Relaxed surfaces of AlReWSi (P4/nmm)

Miller indices refer to the conventional cell with roughly a = 3.1 Å, c = 11.7 Å. A slab's termination, or an adsorbate's site, needn't be the most stable one. Unless it was free, the lattice is the bulk crystal's, which may come from another functional.

A (001) slab (2 Al, 2 Re, 2 Si and 2 W atoms), relaxed in RPBE:
8
Lattice="3.175 0 0 0 3.175 0 0 0 24.7398" pbc="T T F"
Al 2.381 2.381 7.426
Re 0.794 0.794 8.737
W 2.381 2.381 10.374
Si 0.794 0.794 11.681
Si 2.381 2.381 13.059
W 0.794 0.794 14.366
Re 2.381 2.381 16.003
Al 0.794 0.794 17.313

A (001) slab with H added as an adsorbate (8 Al, 1 H, 8 Re, 8 Si and 8 W atoms), relaxed in RPBE with the first 16 atoms held:
33
Lattice="6.3499 0 0 0 6.3499 0 0 0 24.7398" pbc="T T F"
Al 2.381 2.381 6.176
Al 5.556 2.381 6.176
Al 2.381 5.556 6.176
Al 5.556 5.556 6.176
Re 0.794 0.794 7.487
Re 3.969 0.794 7.487
Re 0.794 3.969 7.487
Re 3.969 3.969 7.487
W 2.381 2.381 9.124
W 5.556 2.381 9.124
W 2.381 5.556 9.124
W 5.556 5.556 9.124
Si 0.794 0.794 10.431
Si 3.969 0.794 10.431
Si 0.794 3.969 10.431
Si 3.969 3.969 10.431
Si 2.383 2.383 11.818
Si 5.554 2.382 11.818
Si 2.382 5.554 11.818
Si 5.554 5.554 11.818
W 0.793 0.793 13.138
W 3.967 0.793 13.121
W 0.793 3.967 13.121
W 3.968 3.968 13.121
Re 2.365 2.365 14.728
Re 5.57 2.365 14.728
Re 2.365 5.57 14.728
Re 5.57 5.57 14.728
Al 3.968 3.968 16.038
Al 3.968 0.792 16.065
Al 0.792 3.968 16.065
Al 0.793 0.793 16.384
H 0.793 0.793 17.996

A (001) slab with H added as an adsorbate (8 Al, 1 H, 8 Re, 8 Si and 8 W atoms), relaxed in RPBE with the first 16 atoms held:
33
Lattice="6.3499 0 0 0 6.3499 0 0 0 24.7398" pbc="T T F"
Al 2.381 2.381 6.176
Al 5.556 2.381 6.176
Al 2.381 5.556 6.176
Al 5.556 5.556 6.176
Re 0.794 0.794 7.487
Re 3.969 0.794 7.487
Re 0.794 3.969 7.487
Re 3.969 3.969 7.487
W 2.381 2.381 9.124
W 5.556 2.381 9.124
W 2.381 5.556 9.124
W 5.556 5.556 9.124
Si 0.794 0.794 10.431
Si 3.969 0.794 10.431
Si 0.794 3.969 10.431
Si 3.969 3.969 10.431
Si 2.381 2.381 11.8
Si 5.556 2.381 11.804
Si 2.381 5.556 11.804
Si 5.556 5.556 11.803
W 0.801 0.801 13.103
W 3.962 0.801 13.103
W 0.801 3.962 13.103
W 3.962 3.962 13.103
Re 5.556 5.556 14.695
Re 2.381 2.381 14.836
Re 5.556 2.381 14.785
Re 2.381 5.556 14.785
Al 0.736 0.736 16.042
Al 4.026 0.736 16.042
Al 0.736 4.026 16.042
Al 4.026 4.026 16.042
H 2.381 2.381 16.542
